Relaxed structures: P3121 IrGe4(0001) on Fm-3m Ag(111)

3 cells of IrGe4(0001) on 13 of Ag(111), with [01-10] along [3-41]; the film is strained by −3.2% and −3.2% in the plane and +2.3% along its normal. The learned potential PET-MAD placed the film on the substrate, for up to three pairs of terminations. DFT then relaxed up to 6 Å on each side of the interface, with the rest of the substrate held and the rest of the film rigid, and the same atoms of each slab alone.

The interface (65 Ag, 60 Ge and 15 Ir atoms), relaxed in r2SCAN+rVV10:
140
Lattice="-2.8869 10.0004 0 -7.2172 -7.5003 0 0 0 38.4" pbc="T T F"
Ag -7.216 -5.835 7.309
Ag -5.772 -3.334 7.309
Ag -7.216 -0.834 7.309
Ag -4.329 -0.834 7.309
Ag -1.442 -0.834 7.309
Ag -8.659 1.666 7.309
Ag -5.772 1.666 7.309
Ag -2.886 1.666 7.309
Ag -7.216 4.166 7.309
Ag -4.329 4.166 7.309
Ag -1.442 4.166 7.309
Ag -5.772 6.666 7.309
Ag -2.886 6.666 7.309
Ag -5.773 -5.004 9.668
Ag -7.216 -2.504 9.668
Ag -4.329 -2.504 9.668
Ag -8.659 -0.004 9.668
Ag -5.773 -0.004 9.668
Ag -2.886 -0.004 9.668
Ag -7.216 2.496 9.668
Ag -4.329 2.496 9.668
Ag -1.442 2.496 9.668
Ag -5.773 4.996 9.668
Ag -2.886 4.996 9.668
Ag -4.329 7.497 9.668
Ag -2.886 9.997 9.668
Ag -7.217 -4.167 12.018
Ag -4.33 -4.167 12.018
Ag -8.661 -1.667 12.018
Ag -5.774 -1.667 12.018
Ag -2.887 -1.667 12.018
Ag -7.217 0.833 12.018
Ag -4.33 0.833 12.018
Ag -1.443 0.833 12.018
Ag -8.661 3.334 12.018
Ag -5.774 3.334 12.018
Ag -2.887 3.334 12.018
Ag -4.33 5.834 12.018
Ag -2.887 8.334 12.018
Ag -7.234 -5.821 14.343
Ag -5.765 -3.318 14.317
Ag -1.444 -0.79 14.31
Ag -7.196 4.113 14.348
Ag -4.316 4.233 14.333
Ag -5.821 6.693 14.316
Ag -7.216 -0.82 14.379
Ag -4.317 -0.804 14.414
Ag -8.606 1.653 14.443
Ag -5.778 1.664 14.383
Ag -2.874 1.664 14.409
Ag -1.498 4.126 14.378
Ag -2.834 6.674 14.418
Ag -5.728 -5.054 16.541
Ag -4.435 7.583 16.521
Ag -7.304 -2.541 16.555
Ag -10.075 2.499 16.617
Ag -4.324 2.642 16.559
Ag -4.367 -2.451 16.746
Ag -5.817 5.108 16.651
Ag -5.838 -0.022 16.776
Ag -2.943 0.064 16.91
Ag -2.922 5.059 16.905
Ag -8.615 -0.042 17.004
Ag -1.449 2.447 17.059
Ag -7.217 2.554 17.122
Ge -6.549 -4.011 18.689
Ge -5.04 1.564 18.737
Ge -3.526 7.554 18.802
Ir -6.92 -1.614 19.114
Ir -1.148 -0.043 19.097
Ir -5.469 3.97 19.101
Ge -8.775 2.108 19.306
Ge -3.028 3.664 19.279
Ge -4.514 -2.196 19.361
Ge -7.346 5.276 20.087
Ge -8.771 -0.45 20.245
Ge -2.989 1.141 20.205
Ge -7.505 -5.616 20.338
Ge -4.661 5.952 20.332
Ge -6.062 0.189 20.499
Ge -7.452 -2.751 21.236
Ge -1.669 -1.128 21.228
Ge -5.985 3.026 21.269
Ir -3.485 -2.772 21.642
Ir -7.833 1.43 21.692
Ir -2.04 3.084 21.652
Ge -8.649 3.753 22.013
Ge -2.877 5.407 22.01
Ge -4.296 -0.465 22.073
Ge -2.144 0.9 22.949
Ge -6.486 5.056 22.932
Ge -5.617 -2.981 22.955
Ge -7.927 -0.766 22.975
Ge -4.158 2.857 22.977
Ge -2.743 8.697 22.975
Ge -8.089 -4.353 23.882
Ge -6.644 1.484 23.897
Ge -5.204 7.302 23.879
Ir -5.756 -5.118 24.293
Ir -4.313 0.715 24.293
Ir -2.869 6.549 24.293
Ge -7.334 -7.012 24.718
Ge -5.89 -1.178 24.718
Ge -4.447 4.656 24.718
Ge -3.068 -1.019 25.623
Ge -8.175 0.103 25.625
Ge -2.401 1.77 25.625
Ge -7.398 3.147 25.623
Ge -1.625 4.814 25.623
Ge -6.732 5.937 25.625
Ge -6.412 -4.146 26.559
Ge -4.968 1.687 26.559
Ge -3.525 7.521 26.559
Ir -6.93 -1.727 26.918
Ir -1.156 -0.06 26.918
Ir -5.487 4.107 26.918
Ge -4.521 -2.106 27.365
Ge -8.851 2.061 27.365
Ge -3.077 3.728 27.365
Ge -8.779 -0.615 28.302
Ge -3.006 1.052 28.302
Ge -7.336 5.219 28.302
Ge -7.467 -5.623 28.362
Ge -6.024 0.21 28.362
Ge -4.58 6.044 28.362
Ge -7.533 -2.812 29.214
Ge -1.759 -1.146 29.214
Ge -6.089 3.021 29.214
Ir -3.594 -2.794 29.483
Ir -7.924 1.373 29.483
Ir -2.15 3.04 29.483
Ge -4.349 -0.505 30.206
Ge -8.679 3.662 30.206
Ge -2.905 5.329 30.206
Ge -8.251 -0.552 31.048
Ge -2.478 1.115 31.048
Ge -6.808 5.282 31.048
Ge -5.785 -2.505 31.104
Ge -4.341 3.329 31.104
Ge -2.898 9.162 31.104

The strained slab of P3121 IrGe4(0001) alone (60 Ge and 15 Ir atoms), relaxed in r2SCAN+rVV10:
75
Lattice="-2.8869 10.0004 0 -7.2172 -7.5003 0 0 0 25.92" pbc="T T F"
Ge -6.5 -3.977 6.65
Ge -5.052 1.852 6.646
Ge -3.612 7.689 6.652
Ir -6.903 -1.658 7.366
Ir -1.127 0.007 7.366
Ir -5.461 4.17 7.367
Ge -4.501 -2.105 7.543
Ge -8.827 2.065 7.543
Ge -3.057 3.729 7.543
Ge -4.52 -4.609 8.278
Ge -8.849 -0.44 8.28
Ge -3.074 1.225 8.279
Ge -7.489 -5.496 8.491
Ge -6.045 0.339 8.491
Ge -4.604 6.169 8.49
Ge -7.426 -2.769 9.405
Ge -1.651 -1.103 9.405
Ge -5.982 3.063 9.406
Ir -3.506 -2.705 9.843
Ir -7.836 1.462 9.845
Ir -2.062 3.129 9.844
Ge -4.318 -0.36 10.168
Ge -8.648 3.807 10.168
Ge -2.874 5.474 10.167
Ge -5.623 -2.941 11.143
Ge -7.942 -0.733 11.102
Ge -2.168 0.934 11.101
Ge -4.179 2.893 11.143
Ge -6.499 5.101 11.101
Ge -2.736 8.727 11.143
Ge -8.111 -4.325 12.07
Ge -6.667 1.508 12.071
Ge -5.224 7.342 12.07
Ir -5.773 -5.078 12.461
Ir -4.33 0.756 12.461
Ir -2.886 6.589 12.461
Ge -7.351 -6.971 12.885
Ge -5.907 -1.138 12.885
Ge -4.464 4.696 12.885
Ge -3.085 -0.979 13.791
Ge -8.192 0.143 13.793
Ge -2.418 1.81 13.793
Ge -7.415 3.188 13.791
Ge -1.641 4.854 13.791
Ge -6.748 5.977 13.793
Ge -6.428 -4.106 14.727
Ge -4.985 1.728 14.727
Ge -3.542 7.561 14.727
Ir -6.947 -1.687 15.085
Ir -1.173 -0.02 15.085
Ir -5.503 4.147 15.085
Ge -4.538 -2.066 15.533
Ge -8.868 2.101 15.533
Ge -3.094 3.768 15.533
Ge -7.484 -5.583 16.53
Ge -8.796 -0.574 16.47
Ge -6.04 0.251 16.53
Ge -3.022 1.092 16.47
Ge -7.353 5.259 16.47
Ge -4.597 6.084 16.53
Ge -7.55 -2.772 17.382
Ge -1.776 -1.105 17.382
Ge -6.106 3.061 17.382
Ir -3.61 -2.754 17.65
Ir -7.94 1.413 17.65
Ir -2.167 3.08 17.65
Ge -4.365 -0.465 18.374
Ge -8.696 3.702 18.374
Ge -2.922 5.369 18.374
Ge -8.268 -0.511 19.215
Ge -2.494 1.156 19.215
Ge -6.825 5.322 19.215
Ge -5.801 -2.464 19.272
Ge -4.358 3.369 19.272
Ge -2.914 9.203 19.272

The interface (65 Ag, 60 Ge and 15 Ir atoms), relaxed in r2SCAN+rVV10:
140
Lattice="-2.8869 10.0004 0 -7.2172 -7.5003 0 0 0 38.4" pbc="T T F"
Ag -7.216 -5.835 7.128
Ag -5.772 -3.334 7.128
Ag -7.216 -0.834 7.128
Ag -4.329 -0.834 7.128
Ag -1.442 -0.834 7.128
Ag -8.659 1.666 7.128
Ag -5.772 1.666 7.128
Ag -2.886 1.666 7.128
Ag -7.216 4.166 7.128
Ag -4.329 4.166 7.128
Ag -1.442 4.166 7.128
Ag -5.772 6.666 7.128
Ag -2.886 6.666 7.128
Ag -5.773 -5.004 9.487
Ag -7.216 -2.504 9.487
Ag -4.329 -2.504 9.487
Ag -8.659 -0.004 9.487
Ag -5.773 -0.004 9.487
Ag -2.886 -0.004 9.487
Ag -7.216 2.496 9.487
Ag -4.329 2.496 9.487
Ag -1.442 2.496 9.487
Ag -5.773 4.996 9.487
Ag -2.886 4.996 9.487
Ag -4.329 7.497 9.487
Ag -2.886 9.997 9.487
Ag -7.217 -4.167 11.837
Ag -4.33 -4.167 11.837
Ag -8.661 -1.667 11.837
Ag -5.774 -1.667 11.837
Ag -2.887 -1.667 11.837
Ag -7.217 0.833 11.837
Ag -4.33 0.833 11.837
Ag -1.443 0.833 11.837
Ag -8.661 3.334 11.837
Ag -5.774 3.334 11.837
Ag -2.887 3.334 11.837
Ag -4.33 5.834 11.837
Ag -2.887 8.334 11.837
Ag -7.189 -5.76 14.147
Ag -2.876 1.641 14.139
Ag -1.479 4.17 14.145
Ag -5.712 -3.338 14.191
Ag -7.189 -0.824 14.159
Ag -1.455 -0.806 14.192
Ag -5.838 1.639 14.199
Ag -8.662 1.667 14.164
Ag -4.342 4.147 14.195
Ag -2.877 6.637 14.178
Ag -5.736 6.662 14.162
Ag -4.32 -0.765 14.276
Ag -7.241 4.154 14.275
Ag -7.166 -7.308 16.392
Ag -7.287 -2.562 16.36
Ag -4.368 2.287 16.382
Ag -1.464 2.495 16.429
Ag -4.177 -2.453 16.456
Ag -8.639 -0.072 16.463
Ag -5.755 5.029 16.524
Ag -4.26 7.561 16.492
Ag -2.885 4.977 16.63
Ag -7.226 2.505 16.712
Ag -5.732 -4.975 16.938
Ag -5.778 -0.12 16.866
Ag -2.858 0 17.04
Ge -5.882 -2.525 18.431
Ge -4.573 3.721 18.448
Ge -2.881 8.763 18.414
Ge -7.677 0.346 18.887
Ge -2.152 2.071 18.86
Ge -6.393 6.162 18.853
Ir -4.029 -1.394 19.515
Ir -8.42 2.714 19.48
Ir -2.587 4.439 19.598
Ge -6.066 2.491 19.938
Ge -7.479 -3.478 19.974
Ge -4.606 8.126 19.952
Ge -7.366 -6.025 20.51
Ge -5.853 -0.157 20.634
Ge -7.548 4.763 20.626
Ge -8.908 -1.051 20.73
Ge -3.159 0.616 20.688
Ge -4.442 5.662 20.667
Ge -4.542 -2.431 21.682
Ge -8.876 1.723 21.666
Ge -3.076 3.386 21.726
Ir -6.348 -4.088 22.105
Ir -4.929 1.776 22.082
Ir -3.475 7.602 22.133
Ge -1.432 -0.058 22.437
Ge -5.77 4.134 22.407
Ge -7.182 -1.742 22.454
Ge -6.464 -6.269 23.358
Ge -2.71 -2.624 23.42
Ge -5.017 -0.41 23.382
Ge -7.051 1.539 23.401
Ge -1.241 3.195 23.426
Ge -3.567 5.409 23.4
Ge -5.189 -4.008 24.312
Ge -3.746 1.826 24.312
Ge -2.303 7.66 24.312
Ir -7.182 -0.601 24.724
Ir -1.408 1.066 24.724
Ir -5.739 5.233 24.724
Ge -2.986 -0.828 25.148
Ge -7.316 3.339 25.148
Ge -1.542 5.006 25.148
Ge -5.934 -2.335 26.047
Ge -4.491 3.499 26.047
Ge -3.047 9.332 26.047
Ge -6.696 -5.396 26.074
Ge -5.253 0.438 26.074
Ge -3.809 6.271 26.074
Ge -7.851 0.374 26.985
Ge -2.078 2.041 26.985
Ge -6.408 6.208 26.985
Ir -4.014 -1.385 27.347
Ir -8.345 2.781 27.347
Ir -2.571 4.448 27.347
Ge -7.371 -3.438 27.81
Ge -5.928 2.395 27.81
Ge -4.484 8.229 27.81
Ge -7.384 -6.142 28.715
Ge -5.94 -0.309 28.715
Ge -4.497 5.525 28.715
Ge -8.888 -1.128 28.765
Ge -3.114 0.538 28.765
Ge -7.445 4.705 28.765
Ge -4.641 -2.343 29.767
Ge -8.972 1.823 29.767
Ge -3.198 3.49 29.767
Ir -6.399 -4.139 29.898
Ir -4.956 1.695 29.898
Ir -3.512 7.529 29.898
Ge -7.276 -1.954 30.609
Ge -1.502 -0.287 30.609
Ge -5.832 3.88 30.609
Ge -6.857 -6.096 31.296
Ge -5.414 -0.263 31.296
Ge -3.97 5.571 31.296

The strained slab of P3121 IrGe4(0001) alone (60 Ge and 15 Ir atoms), relaxed in r2SCAN+rVV10:
75
Lattice="-2.8869 10.0004 0 -7.2172 -7.5003 0 0 0 26.88" pbc="T T F"
Ge -6.2 -1.552 6.991
Ge -0.426 0.114 6.99
Ge -4.756 4.282 6.99
Ge -7.81 0.392 7.607
Ge -2.036 2.058 7.606
Ge -6.366 6.225 7.606
Ir -4.081 -1.478 8.197
Ir -8.412 2.689 8.197
Ir -2.638 4.355 8.197
Ge -7.418 -3.264 8.49
Ge -1.644 -1.597 8.49
Ge -5.975 2.571 8.49
Ge -7.318 -5.945 9.29
Ge -8.985 -1.079 9.27
Ge -5.874 -0.112 9.29
Ge -3.211 0.588 9.27
Ge -7.542 4.755 9.27
Ge -4.431 5.722 9.29
Ge -4.523 -2.432 10.352
Ge -8.854 1.735 10.352
Ge -3.08 3.401 10.352
Ir -6.345 -4.063 10.72
Ir -4.901 1.77 10.72
Ir -3.458 7.604 10.72
Ge -7.166 -1.707 11.055
Ge -1.393 -0.041 11.055
Ge -5.723 4.126 11.055
Ge -6.445 -6.254 12.027
Ge -5.002 -0.421 12.028
Ge -3.558 5.413 12.027
Ge -2.676 -2.608 12.056
Ge -7.006 1.559 12.056
Ge -1.232 3.226 12.056
Ge -5.183 -3.995 12.947
Ge -3.74 1.839 12.947
Ge -2.296 7.673 12.947
Ir -7.176 -0.588 13.359
Ir -1.402 1.079 13.359
Ir -5.732 5.246 13.359
Ge -2.979 -0.815 13.783
Ge -7.31 3.352 13.783
Ge -1.536 5.019 13.783
Ge -6.689 -5.383 14.708
Ge -5.928 -2.322 14.681
Ge -5.246 0.451 14.708
Ge -4.484 3.512 14.681
Ge -3.803 6.284 14.708
Ge -3.041 9.345 14.681
Ge -7.845 0.387 15.62
Ge -2.071 2.054 15.62
Ge -6.402 6.221 15.62
Ir -4.008 -1.373 15.982
Ir -8.338 2.794 15.982
Ir -2.565 4.461 15.982
Ge -7.365 -3.425 16.444
Ge -5.921 2.408 16.444
Ge -4.478 8.242 16.444
Ge -7.377 -6.129 17.349
Ge -5.934 -0.296 17.349
Ge -4.49 5.538 17.349
Ge -8.882 -1.115 17.399
Ge -3.108 0.551 17.399
Ge -7.438 4.718 17.399
Ge -4.635 -2.33 18.402
Ge -8.965 1.836 18.402
Ge -3.191 3.503 18.402
Ir -6.393 -4.126 18.532
Ir -4.949 1.708 18.532
Ir -3.506 7.542 18.532
Ge -7.269 -1.941 19.244
Ge -1.496 -0.274 19.244
Ge -5.826 3.893 19.244
Ge -6.851 -6.083 19.93
Ge -5.407 -0.249 19.93
Ge -3.964 5.584 19.93

The interface (65 Ag, 60 Ge and 15 Ir atoms), relaxed in r2SCAN+rVV10:
140
Lattice="-2.8869 10.0004 0 -7.2172 -7.5003 0 0 0 38.4" pbc="T T F"
Ag -7.216 -5.835 7.276
Ag -5.772 -3.334 7.276
Ag -7.216 -0.834 7.276
Ag -4.329 -0.834 7.276
Ag -1.442 -0.834 7.276
Ag -8.659 1.666 7.276
Ag -5.772 1.666 7.276
Ag -2.886 1.666 7.276
Ag -7.216 4.166 7.276
Ag -4.329 4.166 7.276
Ag -1.442 4.166 7.276
Ag -5.772 6.666 7.276
Ag -2.886 6.666 7.276
Ag -5.773 -5.004 9.635
Ag -7.216 -2.504 9.635
Ag -4.329 -2.504 9.635
Ag -8.659 -0.004 9.635
Ag -5.773 -0.004 9.635
Ag -2.886 -0.004 9.635
Ag -7.216 2.496 9.635
Ag -4.329 2.496 9.635
Ag -1.442 2.496 9.635
Ag -5.773 4.996 9.635
Ag -2.886 4.996 9.635
Ag -4.329 7.497 9.635
Ag -2.886 9.997 9.635
Ag -7.217 -4.167 11.985
Ag -4.33 -4.167 11.985
Ag -8.661 -1.667 11.985
Ag -5.774 -1.667 11.985
Ag -2.887 -1.667 11.985
Ag -7.217 0.833 11.985
Ag -4.33 0.833 11.985
Ag -1.443 0.833 11.985
Ag -8.661 3.334 11.985
Ag -5.774 3.334 11.985
Ag -2.887 3.334 11.985
Ag -4.33 5.834 11.985
Ag -2.887 8.334 11.985
Ag -7.232 -5.809 14.293
Ag -7.168 -0.865 14.263
Ag -4.296 -0.827 14.32
Ag -1.436 -0.834 14.349
Ag -8.649 1.68 14.33
Ag -5.79 1.677 14.323
Ag -2.893 1.694 14.307
Ag -7.209 4.159 14.337
Ag -4.323 4.188 14.338
Ag -2.904 6.651 14.321
Ag -5.769 -3.301 14.371
Ag -1.411 4.218 14.446
Ag -5.773 6.693 14.352
Ag -8.565 -0.146 16.486
Ag -7.216 -7.461 16.636
Ag -5.814 -5.008 16.588
Ag -5.748 -0.046 16.583
Ag -4.43 2.555 16.63
Ag -4.32 -2.436 16.743
Ag -2.901 -0.005 16.682
Ag -1.529 2.5 16.667
Ag -5.832 5.034 16.674
Ag -7.224 2.531 16.791
Ag -2.902 4.983 16.791
Ag -4.298 7.541 16.761
Ag -7.209 -2.568 17.177
Ge -9.51 0.794 18.621
Ge -7.543 -5.934 18.836
Ge -4.867 -4.052 18.806
Ge -6.923 0.126 18.833
Ge -3.524 1.528 18.778
Ge -4.419 5.715 18.881
Ge -3.604 -1.775 19.402
Ge -2.271 4 19.366
Ge -8.056 2.585 19.705
Ir -7.073 -3.826 20.024
Ir -5.697 1.998 20.021
Ir -4.157 7.867 20.102
Ge -6.114 4.495 20.303
Ge -1.834 0.281 20.37
Ge -7.602 -1.502 20.518
Ge -4.405 0.154 21.192
Ge -5.137 -2.822 21.343
Ge -3.762 2.966 21.321
Ge -2.897 6.012 21.267
Ge -5.844 -5.569 21.374
Ge -9.523 1.298 21.506
Ge -6.679 1.484 22.237
Ge -0.945 3.149 22.212
Ge -5.231 7.321 22.25
Ir -2.494 1.246 22.644
Ir -8.225 -0.426 22.719
Ir -6.782 5.414 22.66
Ge -4.441 4.695 23.044
Ge -5.883 -1.13 23.063
Ge -0.168 0.531 23.104
Ge -6.106 -4.699 23.99
Ge -8.386 -2.537 23.988
Ge -2.612 -0.87 23.988
Ge -4.663 1.135 23.99
Ge -6.942 3.296 23.988
Ge -3.219 6.968 23.99
Ge -3.888 -3.4 24.896
Ge -8.218 0.766 24.896
Ge -2.444 2.433 24.896
Ir -4.736 -1.092 25.31
Ir -9.066 3.075 25.31
Ir -3.292 4.741 25.31
Ge -6.57 -2.737 25.738
Ge -5.126 3.097 25.738
Ge -3.683 8.93 25.738
Ge -6.51 0.098 26.647
Ge -0.736 1.765 26.647
Ge -5.066 5.931 26.647
Ge -5.246 -4.966 26.705
Ge -3.803 0.867 26.705
Ge -2.36 6.701 26.705
Ge -3.733 -1.648 27.58
Ge -8.063 2.519 27.58
Ge -2.29 4.185 27.58
Ir -7.083 -3.78 27.932
Ir -5.64 2.053 27.932
Ir -4.196 7.887 27.932
Ge -7.583 -1.367 28.386
Ge -1.81 0.3 28.386
Ge -6.14 4.467 28.386
Ge -5.214 -2.74 29.297
Ge -9.545 1.427 29.297
Ge -3.771 3.094 29.297
Ge -5.931 -5.566 29.599
Ge -4.487 0.267 29.599
Ge -3.044 6.101 29.599
Ge -8.13 -4.292 30.231
Ge -6.686 1.542 30.231
Ge -5.243 7.375 30.231
Ir -8.232 -0.337 30.416
Ir -2.458 1.33 30.416
Ir -6.788 5.497 30.416
Ge -6.06 -1.187 31.138
Ge -0.286 0.479 31.138
Ge -4.616 4.646 31.138

The strained slab of P3121 IrGe4(0001) alone (60 Ge and 15 Ir atoms), relaxed in r2SCAN+rVV10:
75
Lattice="-2.8869 10.0004 0 -7.2172 -7.5003 0 0 0 25.92" pbc="T T F"
Ge -6.988 0.155 6.639
Ge -1.215 1.821 6.639
Ge -5.545 5.988 6.639
Ge -5.839 -5.357 6.697
Ge -4.395 0.477 6.697
Ge -2.953 6.31 6.697
Ge -3.667 -1.834 7.598
Ge -7.997 2.333 7.598
Ge -2.224 4 7.598
Ir -7.084 -3.881 8.282
Ir -5.64 1.952 8.282
Ir -4.197 7.786 8.282
Ge -7.585 -1.457 8.527
Ge -1.811 0.209 8.527
Ge -6.141 4.376 8.527
Ge -5.151 -2.859 9.446
Ge -9.481 1.308 9.446
Ge -3.708 2.975 9.446
Ge -5.776 -5.64 9.47
Ge -4.333 0.193 9.47
Ge -2.889 6.027 9.47
Ge -6.702 1.474 10.411
Ge -0.929 3.14 10.411
Ge -5.259 7.307 10.411
Ir -8.227 -0.419 10.832
Ir -2.453 1.247 10.832
Ir -6.784 5.414 10.832
Ge -7.307 -7.014 11.167
Ge -5.864 -1.18 11.167
Ge -4.42 4.654 11.167
Ge -6.106 -4.699 12.132
Ge -8.386 -2.538 12.129
Ge -2.612 -0.871 12.129
Ge -4.663 1.134 12.132
Ge -6.943 3.296 12.129
Ge -3.22 6.968 12.132
Ge -3.888 -3.401 13.037
Ge -8.218 0.766 13.037
Ge -2.445 2.433 13.037
Ir -4.736 -1.093 13.451
Ir -9.066 3.074 13.451
Ir -3.292 4.741 13.451
Ge -6.57 -2.737 13.879
Ge -5.126 3.096 13.879
Ge -3.683 8.93 13.879
Ge -5.247 -4.967 14.846
Ge -6.51 0.097 14.788
Ge -3.803 0.867 14.846
Ge -0.736 1.764 14.788
Ge -5.066 5.931 14.788
Ge -2.36 6.7 14.846
Ge -3.733 -1.649 15.722
Ge -8.063 2.518 15.722
Ge -2.29 4.185 15.722
Ir -7.083 -3.781 16.073
Ir -5.64 2.053 16.073
Ir -4.197 7.886 16.073
Ge -7.583 -1.367 16.527
Ge -1.81 0.3 16.527
Ge -6.14 4.467 16.527
Ge -5.215 -2.74 17.438
Ge -9.545 1.427 17.438
Ge -3.771 3.094 17.438
Ge -5.931 -5.567 17.74
Ge -4.488 0.267 17.74
Ge -3.044 6.1 17.74
Ge -8.13 -4.292 18.372
Ge -6.686 1.541 18.372
Ge -5.243 7.375 18.372
Ir -8.232 -0.337 18.558
Ir -2.458 1.33 18.558
Ir -6.789 5.497 18.558
Ge -6.06 -1.188 19.279
Ge -0.286 0.479 19.279
Ge -4.617 4.646 19.279
